Relaxed structures: Fm-3m Pt(100) on Pmmn Ag3Sn(100)

15 cells of Pt(100) on 4 of Ag3Sn(100), with [053] along [01-2]; the film is strained by +5.0% and +2.0% in the plane and −5.9% along its normal. The learned potential PET-MAD placed the film on the substrate, for up to three pairs of terminations. DFT then relaxed up to 6 Å on each side of the interface, with the rest of the substrate held and the rest of the film rigid, and the same atoms of each slab alone.

The interface (Ag60Pt90Sn20), relaxed in r2SCAN+rVV10:
170
Lattice="10.3303 6.0215 0 -10.3303 6.0215 0 0 0 34.56" pbc="T T F"
Sn -9.432 6.025 6.684
Sn -4.267 6.025 6.684
Sn 0.898 6.025 6.684
Sn 6.064 6.025 6.684
Ag -1.718 1.488 6.94
Ag -4.262 3.01 6.925
Ag 0.903 3.01 6.925
Ag -6.883 4.535 6.941
Ag -1.718 4.535 6.941
Ag 3.447 4.535 6.941
Ag -6.883 7.51 6.94
Ag -1.718 7.51 6.94
Ag 3.447 7.51 6.94
Ag -4.262 9.031 6.925
Ag 0.903 9.031 6.925
Ag -1.718 10.557 6.941
Ag 1.71 1.463 9.281
Sn -0.892 3.013 9.3
Sn 4.273 3.013 9.3
Ag -3.458 4.561 9.281
Ag 1.707 4.561 9.281
Ag 6.872 4.561 9.281
Ag -6.019 6.023 9.288
Ag -0.854 6.023 9.288
Ag 4.311 6.023 9.288
Ag 9.476 6.023 9.288
Ag -3.455 7.484 9.281
Ag 1.71 7.484 9.281
Ag 6.875 7.484 9.281
Sn -0.892 9.035 9.3
Sn 4.273 9.035 9.3
Ag 1.707 10.582 9.281
Ag -1.74 1.506 11.689
Ag -4.271 3.011 11.689
Ag 0.894 3.011 11.689
Ag -6.906 4.516 11.689
Ag -1.74 4.516 11.689
Ag 3.425 4.516 11.689
Sn -9.462 6.021 11.689
Sn -4.296 6.021 11.689
Sn 0.869 6.021 11.689
Sn 6.034 6.021 11.689
Ag -6.906 7.527 11.689
Ag -1.74 7.528 11.689
Ag 3.425 7.527 11.689
Ag -4.271 9.032 11.689
Ag 0.894 9.032 11.689
Ag -1.74 10.537 11.689
Sn -0.884 3.107 13.89
Ag 1.762 4.446 13.918
Ag -3.483 4.532 13.973
Ag 9.466 6.005 14.037
Sn 4.231 9.082 14.002
Sn 4.366 3.011 14.055
Ag 4.306 5.955 14.07
Ag 1.754 7.412 14.108
Ag 6.891 7.445 14.121
Ag -3.46 7.452 14.098
Sn -0.862 8.979 14.123
Ag 1.737 1.47 14.19
Ag -6.077 6.029 14.194
Ag -0.887 6.024 14.196
Ag 1.67 10.549 14.246
Ag 6.953 4.496 14.258
Ag -1.29 1.833 16.209
Ag -4.383 3.066 16.295
Ag 0.457 3.771 16.311
Ag 2.351 5.53 16.321
Ag 3.859 7.569 16.314
Ag 5.067 4.529 16.519
Ag -2.29 4.587 16.464
Ag -0.876 10.573 16.526
Ag 3.088 2.641 16.563
Ag -6.928 4.457 16.573
Ag -2.943 8.706 16.565
Ag 1.266 8.67 16.589
Sn -4.883 6.543 16.798
Sn 7.039 6.368 16.873
Sn -9.085 6.505 16.854
Sn -0.648 6.646 16.934
Pt -2.859 2.566 18.55
Pt 1.206 2.545 18.65
Pt -4.908 4.526 18.592
Pt 9.454 6.525 18.591
Pt -6.996 6.557 18.569
Pt -2.855 6.554 18.561
Pt 5.165 6.577 18.623
Pt -5.007 8.593 18.567
Pt -0.836 8.642 18.63
Pt 1.245 10.553 18.633
Pt -0.753 4.53 18.704
Pt 3.257 4.541 18.692
Pt 7.393 4.506 18.657
Pt 1.33 6.584 18.66
Pt 3.286 8.608 18.718
Pt -0.848 2.509 20.523
Pt 3.305 2.513 20.526
Pt -2.895 4.548 20.503
Pt 5.346 4.546 20.532
Pt -7.009 4.591 20.53
Pt -9.103 6.553 20.532
Pt -4.946 6.56 20.509
Pt -0.836 6.58 20.539
Pt 7.404 6.569 20.506
Pt -2.923 8.54 20.517
Pt 5.384 8.566 20.513
Pt -0.843 10.587 20.536
Pt 1.245 4.555 20.566
Pt 3.285 6.565 20.591
Pt 1.221 8.582 20.563
Pt -0.85 0.535 22.396
Pt -2.902 2.548 22.372
Pt 1.228 2.538 22.379
Pt -0.841 4.543 22.371
Pt 3.301 4.537 22.389
Pt 7.419 4.549 22.368
Pt -4.959 4.552 22.374
Pt -2.897 6.549 22.39
Pt -7.029 6.56 22.388
Pt 1.219 6.564 22.413
Pt 5.371 6.561 22.398
Pt -4.966 8.558 22.38
Pt -0.85 8.575 22.382
Pt 3.306 8.585 22.383
Pt 1.233 10.581 22.385
Pt -0.836 2.544 24.205
Pt 3.296 2.544 24.205
Pt -7.035 4.551 24.205
Pt -2.902 4.551 24.205
Pt 1.23 4.551 24.205
Pt 5.362 4.551 24.205
Pt -9.101 6.559 24.205
Pt -4.969 6.559 24.205
Pt -0.836 6.559 24.205
Pt 3.296 6.559 24.205
Pt 7.428 6.559 24.205
Pt -2.902 8.566 24.205
Pt 1.23 8.566 24.205
Pt 5.362 8.566 24.205
Pt -0.836 10.573 24.205
Pt -0.835 0.538 26.055
Pt -2.901 2.545 26.055
Pt 1.231 2.545 26.055
Pt -4.967 4.552 26.055
Pt -0.835 4.552 26.055
Pt 3.297 4.552 26.055
Pt 7.429 4.552 26.055
Pt -7.033 6.559 26.055
Pt -2.901 6.559 26.055
Pt 1.231 6.559 26.055
Pt 5.363 6.559 26.055
Pt -4.967 8.566 26.055
Pt -0.835 8.566 26.055
Pt 3.297 8.566 26.055
Pt 1.231 10.574 26.055
Pt -0.835 2.546 27.856
Pt 3.297 2.546 27.856
Pt -7.033 4.554 27.856
Pt -2.901 4.554 27.856
Pt 1.231 4.554 27.856
Pt 5.363 4.554 27.856
Pt -9.099 6.561 27.856
Pt -4.967 6.561 27.856
Pt -0.835 6.561 27.856
Pt 3.297 6.561 27.856
Pt 7.429 6.561 27.856
Pt -2.901 8.568 27.856
Pt 1.231 8.568 27.856
Pt 5.363 8.568 27.856
Pt -0.835 10.575 27.856

The strained slab of Fm-3m Pt(100) alone (Pt90), relaxed in r2SCAN+rVV10:
90
Lattice="10.3303 6.0215 0 -10.3303 6.0215 0 0 0 22.4" pbc="T T F"
Pt -0.834 0.541 6.624
Pt -2.902 2.549 6.624
Pt 1.231 2.547 6.625
Pt -4.967 4.554 6.623
Pt -0.835 4.557 6.624
Pt 3.298 4.555 6.624
Pt 7.434 4.557 6.625
Pt -7.033 6.56 6.624
Pt -2.9 6.562 6.623
Pt 1.23 6.563 6.624
Pt 5.365 6.564 6.624
Pt -4.966 8.569 6.624
Pt -0.832 8.571 6.625
Pt 3.298 8.571 6.623
Pt 1.233 10.577 6.623
Pt -0.836 2.547 8.422
Pt 3.296 2.546 8.422
Pt -7.034 4.553 8.424
Pt -2.902 4.554 8.423
Pt 1.23 4.554 8.422
Pt 5.363 4.554 8.421
Pt -9.1 6.561 8.424
Pt -4.968 6.56 8.422
Pt -0.836 6.562 8.424
Pt 3.296 6.561 8.422
Pt 7.429 6.561 8.423
Pt -2.901 8.568 8.422
Pt 1.231 8.568 8.423
Pt 5.362 8.568 8.424
Pt -0.835 10.575 8.424
Pt -0.839 0.539 10.272
Pt -2.905 2.546 10.272
Pt 1.228 2.546 10.271
Pt -4.97 4.554 10.272
Pt -0.838 4.553 10.272
Pt 3.294 4.553 10.271
Pt 7.425 4.553 10.271
Pt -7.036 6.561 10.272
Pt -2.905 6.561 10.271
Pt 1.228 6.56 10.272
Pt 5.36 6.559 10.272
Pt -4.971 8.568 10.271
Pt -0.839 8.568 10.272
Pt 3.293 8.567 10.272
Pt 1.227 10.575 10.272
Pt -0.838 2.547 12.126
Pt 3.295 2.547 12.126
Pt -7.036 4.554 12.126
Pt -2.904 4.554 12.126
Pt 1.228 4.554 12.126
Pt 5.361 4.554 12.126
Pt -9.102 6.562 12.126
Pt -4.97 6.562 12.126
Pt -0.838 6.562 12.126
Pt 3.295 6.562 12.126
Pt 7.427 6.562 12.126
Pt -2.904 8.569 12.126
Pt 1.228 8.569 12.126
Pt 5.361 8.569 12.126
Pt -0.838 10.576 12.126
Pt -0.836 0.541 13.976
Pt -2.902 2.548 13.976
Pt 1.23 2.548 13.976
Pt -4.968 4.555 13.976
Pt -0.836 4.555 13.976
Pt 3.296 4.555 13.976
Pt 7.428 4.555 13.976
Pt -7.034 6.562 13.976
Pt -2.902 6.562 13.976
Pt 1.23 6.562 13.976
Pt 5.362 6.562 13.976
Pt -4.968 8.569 13.976
Pt -0.836 8.569 13.976
Pt 3.296 8.569 13.976
Pt 1.23 10.577 13.976
Pt -0.836 2.55 15.777
Pt 3.296 2.55 15.777
Pt -7.034 4.557 15.777
Pt -2.902 4.557 15.777
Pt 1.23 4.557 15.777
Pt 5.362 4.557 15.777
Pt -9.1 6.564 15.777
Pt -4.968 6.564 15.777
Pt -0.836 6.564 15.777
Pt 3.296 6.564 15.777
Pt 7.428 6.564 15.777
Pt -2.902 8.571 15.777
Pt 1.23 8.571 15.777
Pt 5.362 8.571 15.777
Pt -0.836 10.578 15.777
